Relaxed structures: Al3GaN4

In Al3GaN4, one Ga atom in 4 was replaced by Mg or Sn. All runs used one cell of 32 atoms, in which the atoms and the lattice relaxed.

Sn substituting for Ga in Al3GaN4 (Pm-3m), 1 in 4, spin-polarized, relaxed in PBEsol (VASP):
{"group": "Im-3m", "cell": {"a": 8.301}, "sites": [["Al", "24h", 0, 0.2536, 0.2536], ["Ga", "6b", 0, 0, 0.5], ["N", "8c", 0.25, 0.25, 0.25], ["N", "12d", 0, 0.25, 0.5], ["N", "12e", 0, 0, 0.2573], ["Sn", "2a", 0, 0, 0]]}
